Relaxed structures from a DFT study of Cu substituting for Si at the Σ5 (001) twist grain boundary in diamond-cubic Si

They can include metastable forms and reference structures, such as a clean host or a free molecule. Learned potentials proposed many of the starting structures, and made any amorphous part.

A periodic cell (CuSi251, net moment 1 μB), relaxed in r2SCAN:
252
Lattice="8.6081 8.6081 0 -8.6081 8.6081 0 1.5371 -4.3035 33.903" pbc="T T T"
Si 1.142 3.514 0.177
Si 1.141 12.124 0.177
Si -6.319 10.159 0.415
Si 2.289 10.161 0.416
Si -2.649 10.71 0.685
Si 5.959 10.712 0.689
Si -1.782 5.957 0.908
Si -1.783 14.565 0.91
Si -3.618 7.389 1.303
Si 4.99 7.391 1.303
Si -7.92 8.693 1.304
Si 0.686 8.696 1.301
Si -5.452 5.952 1.697
Si 3.158 5.953 1.693
Si -4.583 10.707 1.917
Si 4.024 10.706 1.92
Si -0.913 1.552 2.188
Si -0.914 10.163 2.187
Si 0.239 3.512 2.426
Si 0.235 12.124 2.426
Si -6.946 7.284 2.924
Si 1.661 7.284 2.916
Si -1.323 5.182 3.041
Si -1.326 13.795 3.046
Si 3.604 4.062 3.053
Si -3.73 8.903 3.134
Si 4.877 8.902 3.138
Si 3.6 12.669 3.057
Si 1.773 3.247 4.249
Si 1.765 11.854 4.25
Si -1.88 9.74 4.278
Si 6.73 9.738 4.279
Si -3.241 4.714 4.356
Si 5.364 4.715 4.361
Si 0.051 6.448 4.373
Si 0.049 15.057 4.382
Si -5.384 8.109 4.457
Si 3.218 8.106 4.454
Si -6.137 9.984 5.634
Si 2.462 9.981 5.63
Si -2.552 2.935 5.684
Si -4.287 6.41 5.686
Si 4.309 6.411 5.691
Si -0.872 8.162 5.672
Si 7.735 8.164 5.683
Si -2.556 11.542 5.686
Si 0.887 4.769 5.771
Si 0.879 13.372 5.777
Si -2.599 7.323 7.036
Si 5.999 7.317 7.038
Si 4.259 10.75 6.999
Si -4.347 10.757 7.016
Si 0.822 0.476 7.053
Si -0.855 3.834 7.06
Si -5.979 5.569 7.088
Si 2.619 5.573 7.105
Si 0.814 9.075 7.052
Si -0.865 12.432 7.069
Si 3.43 3.841 8.439
Si -1.739 5.587 8.374
Si 6.846 5.575 8.377
Si -6.861 7.332 8.38
Si 1.732 7.337 8.401
Si -3.476 9.034 8.393
Si 5.12 9.034 8.386
Si 3.439 12.443 8.418
Si -0.031 2.146 8.473
Si -0.039 10.735 8.476
Si -3.452 4.735 9.734
Si -0.018 6.46 9.735
Si -0.007 15.047 9.688
Si -1.782 1.263 9.781
Si 1.709 3.004 9.813
Si 5.136 4.737 9.771
Si -5.159 8.17 9.786
Si 3.441 8.173 9.797
Si -1.784 9.866 9.816
Si 1.721 11.592 9.783
Si -2.642 3.021 11.091
Si 0.833 4.765 11.132
Si -4.295 6.423 11.138
Si 7.758 8.123 11.094
Si -2.667 11.618 11.123
Si 0.838 13.345 11.076
Si 2.549 1.254 11.154
Si 4.317 6.454 11.172
Si -0.882 8.127 11.175
Si 2.574 9.886 11.159
Si -0.899 3.817 12.425
Si -6.115 5.691 12.428
Si -0.903 12.445 12.404
Si 0.849 0.333 12.494
Si 4.223 2.173 12.515
Si 2.533 5.671 12.507
Si 6.118 7.241 12.526
Si 0.836 9.052 12.524
Si 4.275 10.805 12.5
Si -2.56 7.202 12.578
Si 5.396 9.116 13.729
Si -0.014 2.117 13.79
Si 3.255 3.911 13.848
Si -3.48 9.005 13.782
Si -0.137 10.747 13.821
Si 3.203 12.525 13.789
Si 6.889 5.416 13.917
Cu -6.785 7.364 13.872
Si 1.876 7.484 13.912
Si -1.805 5.337 13.955
Si 3.737 8.325 15.047
Si -3.655 4.545 15.146
Si 5.053 4.575 15.127
Si 1.298 12.038 15.121
Si 1.333 3.41 15.153
Si -1.781 9.848 15.249
Si -1.638 1.341 15.261
Si -5.12 8.232 15.281
Si -0.034 13.918 15.637
Si -0.237 5.087 15.766
Si 0.917 7.054 16.002
Si 1.176 -1.322 16.11
Si 4.616 6.535 16.273
Si -4.004 6.482 16.367
Si -3.15 2.659 16.494
Si 5.46 2.672 16.493
Si -0.62 -0.009 16.912
Si -0.683 8.531 16.886
Si 3.619 9.844 16.88
Si 3.637 1.257 16.999
Si 1.802 2.695 17.317
Si 1.788 11.294 17.268
Si 2.674 6.533 17.502
Si -5.876 6.514 17.684
Si -2.245 7.06 17.82
Si 6.373 7.108 17.759
Si 7.592 5.186 17.942
Si -1.106 5.092 18.03
Si 0.314 9.946 18.499
Si 0.321 1.372 18.56
Si -2.68 3.43 18.637
Si 6.005 3.49 18.587
Si 2.267 4.581 18.658
Si 3.527 8.337 18.717
Si 2.238 13.128 18.705
Si -5.036 8.356 18.833
Si 4.059 3.928 19.925
Si 0.427 5.376 19.853
Si -3.186 7.49 19.923
Si 5.391 7.51 19.855
Si 0.415 14.005 19.855
Si -1.305 2.189 19.997
Si -4.583 3.887 19.979
Si 1.877 9.125 20.044
Si -1.287 10.8 19.955
Si 1.879 0.538 20.097
Si 1.127 -1.353 21.244
Si 1.122 7.254 21.223
Si 2.996 2.24 21.296
Si -3.899 5.679 21.299
Si 4.717 5.702 21.27
Si -2.204 9.099 21.288
Si 6.381 9.075 21.279
Si 2.972 10.805 21.306
Si -0.455 3.862 21.388
Si -0.465 12.472 21.371
Si -0.534 -0.454 22.642
Si -5.695 6.474 22.619
Si 2.914 6.477 22.6
Si -0.518 8.166 22.642
Si 4.668 1.314 22.66
Si 1.294 3.058 22.709
Si -2.206 4.779 22.672
Si 6.394 4.783 22.658
Si 4.66 9.904 22.665
Si 1.281 11.664 22.703
Si 0.381 1.286 23.984
Si -3.091 3.04 24.01
Si 5.516 3.051 24.011
Si -6.502 4.776 24.048
Si 2.11 4.786 24.046
Si -1.371 6.486 24.039
Si 7.235 6.475 24.04
Si -4.833 8.196 23.995
Si 3.771 8.184 24
Si 0.381 9.9 23.993
Si -1.351 2.165 25.346
Si -1.355 10.778 25.349
Si 2.072 0.446 25.386
Si -4.791 3.891 25.407
Si 3.815 3.896 25.408
Si 0.361 5.626 25.375
Si 8.967 5.619 25.376
Si -3.113 7.332 25.361
Si 5.493 7.323 25.363
Si 2.074 9.055 25.389
Si 1.211 -1.284 26.733
Si -2.245 0.444 26.703
Si -0.5 3.894 26.72
Si 8.107 3.893 26.726
Si -3.925 5.619 26.75
Si 1.209 7.328 26.736
Si -2.247 9.057 26.706
Si 2.923 2.173 26.763
Si 4.682 5.617 26.756
Si 2.928 10.78 26.766
Si -0.537 -0.442 28.062
Si 4.66 1.294 28.104
Si 1.192 3.055 28.121
Si -2.202 4.754 28.112
Si 6.406 4.753 28.117
Si -5.668 6.468 28.073
Si 2.939 6.469 28.076
Si -0.539 8.169 28.064
Si 4.664 9.9 28.104
Si 1.194 11.661 28.122
Si 0.284 1.287 29.397
Si 0.284 9.895 29.4
Si 3.776 -0.442 29.451
Si -3.092 3.032 29.451
Si 5.514 3.031 29.454
Si -6.509 4.79 29.475
Si 2.098 4.79 29.475
Si -1.341 6.47 29.497
Si 7.268 6.47 29.499
Si 3.778 8.166 29.452
Si 2.022 0.481 30.732
Si 2.023 9.09 30.733
Si -1.405 2.123 30.808
Si 7.202 2.123 30.81
Si -4.815 3.866 30.832
Si 3.791 3.867 30.833
Si -3.138 7.253 30.821
Si 5.471 7.253 30.823
Si 0.444 -2.916 30.883
Si 0.442 5.693 30.882
Si -0.314 3.814 32.05
Si -2.449 0.424 32.147
Si 2.861 2.155 32.132
Si 8.294 3.815 32.052
Si -2.448 9.031 32.146
Si 2.862 10.764 32.133
Si -3.811 5.445 32.227
Si 4.796 5.446 32.228
Si 1.145 -1.046 32.258
Si 1.145 7.562 32.258
Si -1.966 4.603 33.374
Si 6.642 4.605 33.376
Si -0.69 -0.236 33.452
Si 4.238 0.883 33.46
Si -0.69 8.373 33.452
Si 4.237 9.493 33.462
Si 1.247 2.989 33.585
Si 1.247 11.596 33.586

A periodic cell (CuSi251, net moment 1 μB), relaxed in r2SCAN:
252
Lattice="8.6081 8.6081 0 -8.6081 8.6081 0 1.5371 -4.3035 33.903" pbc="T T T"
Si 1.143 3.518 0.178
Si 1.142 12.128 0.179
Si -6.316 10.164 0.417
Si 2.294 10.168 0.419
Si -2.646 10.714 0.685
Si 5.964 10.715 0.686
Si -1.778 5.961 0.909
Si -1.779 14.569 0.912
Si -3.611 7.397 1.306
Si 4.996 7.398 1.308
Si -7.917 8.699 1.305
Si 0.69 8.703 1.301
Si -5.445 5.963 1.696
Si 3.162 5.963 1.696
Si -4.579 10.716 1.917
Si 4.032 10.718 1.921
Si -0.907 1.564 2.188
Si -0.908 10.173 2.188
Si 0.247 3.523 2.429
Si 0.245 12.134 2.43
Si -6.934 7.298 2.926
Si 1.672 7.302 2.921
Si -1.311 5.199 3.045
Si -1.313 13.808 3.049
Si 3.614 4.074 3.055
Si -3.723 8.917 3.137
Si 4.889 8.917 3.14
Si 3.617 12.686 3.059
Si 1.783 3.263 4.253
Si -1.874 9.76 4.28
Si 6.741 9.76 4.283
Si 1.781 11.875 4.252
Si -3.227 4.739 4.362
Si 5.376 4.732 4.361
Si 0.061 6.471 4.378
Si 0.062 15.077 4.383
Si -5.374 8.125 4.463
Si 3.23 8.128 4.458
Si -6.118 10.005 5.638
Si 2.483 10.008 5.634
Si -2.535 2.961 5.688
Si -4.266 6.439 5.699
Si 4.332 6.434 5.688
Si -0.859 8.19 5.677
Si 7.757 8.191 5.683
Si -2.537 11.564 5.691
Si 0.901 4.793 5.772
Si 0.901 13.399 5.78
Si 6.021 7.349 7.035
Si -4.327 10.776 7.021
Si 4.277 10.785 7.008
Si 0.841 0.506 7.061
Si -0.839 3.864 7.066
Si -5.96 5.599 7.097
Si 2.643 5.596 7.095
Si -2.576 7.354 7.056
Si 0.829 9.113 7.05
Si -0.844 12.467 7.071
Si 3.458 3.869 8.434
Si -1.719 5.612 8.391
Si 6.879 5.617 8.378
Si -6.832 7.368 8.388
Si 1.753 7.366 8.374
Si -3.447 9.073 8.418
Si 5.146 9.067 8.383
Si 3.458 12.481 8.435
Si -0.006 2.183 8.479
Si -0.009 10.781 8.483
Si 0.032 6.473 9.725
Si 0.02 15.101 9.699
Si -1.762 1.306 9.784
Si 1.746 3.035 9.817
Si -3.439 4.776 9.762
Si 5.16 4.785 9.756
Si -5.135 8.202 9.808
Si 3.446 8.214 9.767
Si -1.742 9.919 9.833
Si 1.737 11.646 9.809
Si -2.636 3.051 11.105
Si 0.878 4.786 11.148
Si 4.327 6.511 11.132
Si -0.828 8.143 11.142
Si 7.753 8.166 11.1
Si -2.605 11.709 11.134
Si 0.846 13.41 11.111
Si 2.6 1.306 11.168
Si -4.265 6.471 11.179
Si 2.588 9.913 11.151
Si -0.877 3.844 12.419
Si 0.848 0.448 12.493
Si 4.315 2.208 12.506
Si -6.065 5.679 12.49
Si 2.597 5.689 12.519
Si 6.128 7.21 12.492
Si 0.86 9.062 12.512
Si 4.274 10.819 12.51
Si -0.884 12.567 12.471
Si -2.474 7.231 12.563
Si -3.258 9.09 13.746
Si 5.415 9.108 13.685
Si -0.002 2.183 13.817
Si -0.096 10.78 13.797
Si 3.197 12.507 13.839
Si 3.414 3.95 13.859
Si -1.774 5.356 13.944
Si -6.794 7.453 13.894
Si 1.897 7.495 13.917
Cu 6.874 5.561 13.97
Si -4.943 8.301 15.046
Si 3.77 8.329 15.038
Si 1.407 3.461 15.143
Si -3.623 4.539 15.123
Si 1.283 11.976 15.175
Si -1.65 1.336 15.255
Si 5.203 4.558 15.279
Si -1.686 9.911 15.273
Si -0.218 5.091 15.756
Si -0.446 13.481 15.831
Si 0.724 -1.701 15.901
Si 0.921 7.06 16.003
Si -4.086 6.49 16.26
Si 4.639 6.551 16.287
Si -3.155 2.656 16.487
Si 5.445 2.6 16.572
Si -0.695 -0.099 16.869
Si 3.581 1.188 16.893
Si -0.709 8.501 16.89
Si 3.634 9.813 16.889
Si 1.778 2.655 17.287
Si 1.774 11.21 17.302
Si -6.066 6.43 17.433
Si 2.666 6.488 17.486
Si -2.332 7.036 17.758
Si 6.336 7.069 17.825
Si -1.144 5.094 18.003
Si 7.431 5.072 18.107
Si 0.287 1.301 18.494
Si 0.27 9.889 18.525
Si -2.699 3.417 18.627
Si 2.231 4.538 18.647
Si 2.202 13.108 18.648
Si 5.89 3.384 18.703
Si -5.183 8.237 18.682
Si 3.512 8.291 18.719
Si 0.389 5.353 19.832
Si -3.306 7.447 19.849
Si -4.625 3.873 19.944
Si 5.343 7.465 19.901
Si 0.395 13.928 19.881
Si 1.833 0.472 20.044
Si -1.327 2.137 19.953
Si 3.966 3.869 19.982
Si 1.852 9.075 20.044
Si -1.318 10.732 20.006
Si 1.088 -1.399 21.231
Si 1.096 7.208 21.225
Si 2.932 2.159 21.297
Si -3.939 5.647 21.276
Si 4.675 5.65 21.296
Si -2.278 9.015 21.264
Si 6.355 9.049 21.28
Si 2.945 10.777 21.284
Si -0.484 3.815 21.354
Si -0.48 12.407 21.405
Si -0.561 -0.486 22.637
Si -2.235 4.741 22.643
Si -5.727 6.439 22.609
Si 2.88 6.44 22.615
Si -0.567 8.11 22.624
Si 4.628 1.265 22.655
Si 1.248 3.012 22.702
Si 6.371 4.74 22.666
Si 4.632 9.884 22.655
Si 1.269 11.611 22.718
Si 0.347 1.251 23.988
Si -3.118 3.015 24.002
Si 5.487 3.005 24.006
Si -6.523 4.742 24.047
Si 2.079 4.738 24.043
Si -1.397 6.435 24.03
Si 7.209 6.443 24.038
Si -4.864 8.154 23.996
Si 3.745 8.16 23.994
Si 0.346 9.847 23.983
Si -1.381 2.139 25.345
Si -1.378 10.743 25.344
Si 2.047 0.418 25.386
Si -4.81 3.868 25.407
Si 3.792 3.862 25.405
Si 0.336 5.589 25.372
Si 8.946 5.592 25.373
Si -3.134 7.297 25.355
Si 5.47 7.301 25.358
Si 2.045 9.022 25.385
Si 1.19 -1.31 26.733
Si -2.269 0.419 26.703
Si -0.522 3.865 26.723
Si 8.087 3.865 26.72
Si 4.662 5.591 26.749
Si 1.191 7.294 26.733
Si -2.266 9.024 26.701
Si 2.905 2.144 26.763
Si -3.943 5.594 26.752
Si 2.904 10.754 26.759
Si -0.554 -0.46 28.061
Si 4.647 1.272 28.102
Si 1.178 3.034 28.122
Si -2.217 4.736 28.114
Si 6.39 4.735 28.111
Si 2.925 6.448 28.073
Si -5.683 6.451 28.073
Si -0.552 8.147 28.061
Si 4.643 9.882 28.102
Si 1.178 11.643 28.119
Si 0.272 1.268 29.398
Si 0.273 9.877 29.397
Si 3.765 -0.459 29.451
Si -3.107 3.014 29.451
Si 5.503 3.014 29.45
Si -6.522 4.774 29.473
Si 2.086 4.772 29.475
Si -1.352 6.453 29.498
Si 7.255 6.453 29.496
Si 3.764 8.148 29.45
Si 2.016 0.472 30.732
Si 2.016 9.08 30.732
Si -1.414 2.113 30.808
Si 7.196 2.114 30.808
Si -4.824 3.859 30.832
Si 3.786 3.858 30.833
Si -3.145 7.244 30.823
Si 5.462 7.244 30.822
Si 0.435 -2.923 30.881
Si 0.436 5.685 30.883
Si -0.319 3.807 32.049
Si -2.453 0.416 32.146
Si 2.857 2.149 32.131
Si 8.29 3.807 32.05
Si -2.452 9.025 32.146
Si 2.856 10.757 32.131
Si -3.816 5.438 32.228
Si 4.793 5.439 32.229
Si 1.142 -1.052 32.26
Si 1.142 7.556 32.262
Si -1.965 4.605 33.376
Si 6.643 4.606 33.376
Si -0.69 -0.232 33.452
Si 4.238 0.886 33.462
Si -0.69 8.376 33.453
Si 4.238 9.495 33.462
Si 1.248 2.992 33.585
Si 1.248 11.599 33.587

A periodic cell (CuSi251, net moment 1 μB), relaxed in r2SCAN:
252
Lattice="8.6081 8.6081 0 -8.6081 8.6081 0 1.5371 -4.3035 33.903" pbc="T T T"
Si 1.139 3.517 0.177
Si 1.139 12.125 0.18
Si -6.32 10.163 0.42
Si 2.287 10.162 0.419
Si -2.65 10.713 0.691
Si 5.957 10.713 0.69
Si -1.783 5.957 0.911
Si -1.782 14.567 0.914
Si -3.617 7.392 1.307
Si 4.991 7.392 1.306
Si -7.92 8.695 1.307
Si 0.686 8.695 1.306
Si -5.448 5.953 1.7
Si 3.159 5.954 1.698
Si -4.583 10.707 1.923
Si 4.025 10.706 1.922
Si -0.912 1.556 2.19
Si -0.912 10.164 2.192
Si 0.243 3.515 2.429
Si 0.242 12.123 2.431
Si -6.941 7.287 2.926
Si 1.666 7.287 2.924
Si -1.318 5.186 3.045
Si -1.317 13.795 3.048
Si 3.609 4.064 3.059
Si -3.725 8.904 3.141
Si 4.882 8.904 3.14
Si 3.608 12.67 3.06
Si 1.778 3.245 4.253
Si -1.872 9.739 4.284
Si 6.737 9.738 4.282
Si 1.777 11.853 4.255
Si -3.232 4.71 4.361
Si 5.375 4.712 4.362
Si 0.057 6.448 4.382
Si 0.06 15.056 4.385
Si -5.378 8.106 4.462
Si 3.229 8.107 4.46
Si -6.124 9.984 5.639
Si 2.481 9.982 5.639
Si -2.541 2.932 5.691
Si -4.277 6.407 5.689
Si 4.33 6.411 5.689
Si -0.859 8.164 5.683
Si 7.751 8.166 5.683
Si -2.542 11.542 5.693
Si 0.892 4.766 5.777
Si 0.894 13.373 5.781
Si -2.588 7.314 7.04
Si 6.021 7.318 7.04
Si 4.277 10.749 7.016
Si -4.33 10.75 7.021
Si 0.837 0.474 7.059
Si -0.846 3.826 7.073
Si -5.965 5.565 7.097
Si 2.639 5.568 7.092
Si 0.834 9.079 7.061
Si -0.846 12.435 7.075
Si 3.448 3.844 8.432
Si -1.733 5.579 8.385
Si 6.873 5.583 8.383
Si -6.842 7.332 8.386
Si 1.762 7.328 8.39
Si -3.458 9.024 8.397
Si 5.149 9.028 8.397
Si 3.454 12.445 8.434
Si -0.01 2.14 8.486
Si -0.014 10.744 8.487
Si 0.018 6.437 9.714
Si 0.02 15.053 9.704
Si -1.756 1.254 9.805
Si 1.738 3.005 9.815
Si -3.445 4.737 9.764
Si 5.157 4.741 9.759
Si -5.143 8.167 9.797
Si 3.466 8.161 9.795
Si -1.756 9.85 9.81
Si 1.741 11.602 9.811
Si -2.629 3.013 11.107
Si 0.849 4.753 11.135
Si -0.822 8.101 11.143
Si 7.78 8.113 11.129
Si -2.65 11.612 11.09
Si 0.851 13.361 11.111
Si 2.593 1.271 11.156
Si -4.272 6.442 11.171
Si 4.336 6.441 11.177
Si 2.597 9.868 11.156
Si -0.892 3.82 12.437
Si -0.896 12.411 12.386
Si 0.858 0.432 12.507
Si 4.279 2.171 12.52
Si 2.551 5.648 12.512
Si -6.064 5.651 12.492
Si 6.135 7.209 12.549
Si 0.883 9.006 12.522
Si 4.292 10.77 12.507
Si -2.481 7.207 12.557
Si -3.23 9.074 13.747
Si 5.397 9.079 13.747
Si -0.055 2.136 13.835
Si -0.065 10.73 13.781
Si 3.252 12.48 13.812
Si 3.235 3.876 13.85
Si 6.826 5.321 13.905
Si 1.917 7.445 13.941
Si -6.731 7.464 13.889
Si -1.776 5.355 13.956
Si -3.617 4.541 15.142
Si 5.02 4.503 15.142
Si 3.798 8.236 15.103
Si -4.896 8.29 15.067
Si 1.331 11.99 15.088
Si 1.312 3.415 15.165
Si -1.67 1.304 15.297
Si -1.652 9.892 15.267
Si -0.211 13.679 15.681
Si -0.246 5.092 15.787
Si 0.887 -1.543 15.966
Si 0.947 7.032 16.033
Si -4.051 6.49 16.304
Si 4.682 6.432 16.357
Si -3.163 2.657 16.503
Si -3.157 11.212 16.489
Si -0.685 -0.098 16.92
Si 3.591 1.206 16.897
Si -0.672 8.501 16.9
Si 3.643 9.796 16.892
Si 1.779 11.207 17.217
Si 1.771 2.655 17.303
Si -6.024 6.548 17.505
Si 2.702 6.489 17.53
Si -2.306 7.065 17.788
Si 6.5 6.912 17.889
Si 7.667 4.877 17.956
Si -1.172 5.093 18.034
Si 0.268 1.335 18.536
Si 0.304 9.909 18.519
Si 2.016 13.163 18.512
Si 5.94 3.372 18.617
Si -2.796 3.463 18.649
Si 2.238 4.537 18.667
Si -5.155 8.33 18.748
Si 3.56 8.302 18.739
Si 0.388 5.356 19.843
Cu 8.954 5.561 19.818
Si -4.805 3.948 19.936
Si -3.286 7.498 19.873
Si 5.406 7.456 19.896
Si -1.38 2.186 19.97
Si 4.023 3.897 19.955
Si 1.88 9.091 20.044
Si -1.285 10.782 19.991
Si 1.815 0.504 20.106
Si 1.09 7.232 21.219
Si 1.094 -1.395 21.288
Si 2.952 2.21 21.294
Si -3.986 5.689 21.268
Si 4.679 5.679 21.298
Si -2.254 9.072 21.275
Si 6.366 9.066 21.294
Si 2.909 10.814 21.298
Si -0.488 12.561 21.323
Si -0.499 3.84 21.372
Si -2.264 4.775 22.629
Si 2.875 6.469 22.607
Si -0.561 8.152 22.626
Si 4.626 9.919 22.643
Si -0.535 -0.432 22.667
Si 4.638 1.31 22.66
Si 1.256 3.05 22.704
Si 6.378 4.79 22.666
Si -5.719 6.51 22.653
Si 1.226 11.706 22.676
Si 0.352 1.303 24.009
Si -3.125 3.046 24
Si 5.492 3.05 24.008
Si -6.525 4.787 24.05
Si 2.074 4.778 24.045
Si -1.412 6.471 24.019
Si 7.209 6.492 24.044
Si -4.844 8.208 24.025
Si 3.737 8.196 23.984
Si 0.333 9.915 23.963
Si -1.382 10.781 25.348
Si 2.05 0.458 25.399
Si -1.385 2.182 25.352
Si -4.819 3.895 25.406
Si 3.788 3.898 25.404
Si 0.323 5.622 25.365
Si 8.942 5.627 25.377
Si -3.125 7.335 25.37
Si 5.461 7.337 25.357
Si 2.036 9.071 25.365
Si 1.19 -1.279 26.737
Si -2.272 0.452 26.702
Si -0.528 3.902 26.729
Si 8.086 3.897 26.724
Si 4.657 5.625 26.749
Si 1.18 7.335 26.717
Si -2.259 9.059 26.713
Si 2.905 2.18 26.772
Si -3.945 5.621 26.751
Si 2.902 10.781 26.76
Si -0.559 -0.435 28.061
Si 4.645 1.299 28.107
Si 1.172 3.062 28.124
Si -2.224 4.762 28.12
Si 6.384 4.76 28.111
Si -5.685 6.474 28.075
Si 2.913 6.478 28.064
Si -0.551 8.174 28.067
Si 4.639 9.904 28.104
Si 1.175 11.666 28.121
Si 0.268 1.291 29.399
Si 3.759 8.168 29.449
Si 0.274 9.9 29.403
Si 3.763 -0.438 29.453
Si -3.11 3.034 29.453
Si 5.501 3.037 29.454
Si -6.523 4.793 29.475
Si 2.08 4.799 29.474
Si -1.355 6.476 29.502
Si 7.251 6.474 29.496
Si 2.009 0.486 30.732
Si 2.012 9.094 30.736
Si -1.419 2.127 30.81
Si 7.192 2.129 30.811
Si -4.828 3.871 30.836
Si 3.778 3.874 30.832
Si -3.15 7.26 30.826
Si 5.455 7.256 30.821
Si 0.43 -2.911 30.881
Si 0.43 5.698 30.886
Si -2.457 0.425 32.147
Si 2.853 2.159 32.132
Si -0.321 3.816 32.052
Si 8.289 3.818 32.052
Si 2.856 10.766 32.136
Si -3.817 5.448 32.23
Si 4.79 5.447 32.229
Si -2.455 9.037 32.15
Si 1.138 -1.044 32.26
Si 1.138 7.565 32.263
Si -1.97 4.607 33.379
Si 6.637 4.607 33.377
Si -0.696 -0.234 33.454
Si 4.232 0.89 33.462
Si -0.696 8.377 33.457
Si 4.233 9.495 33.465
Si 1.242 2.992 33.587
Si 1.243 11.601 33.588
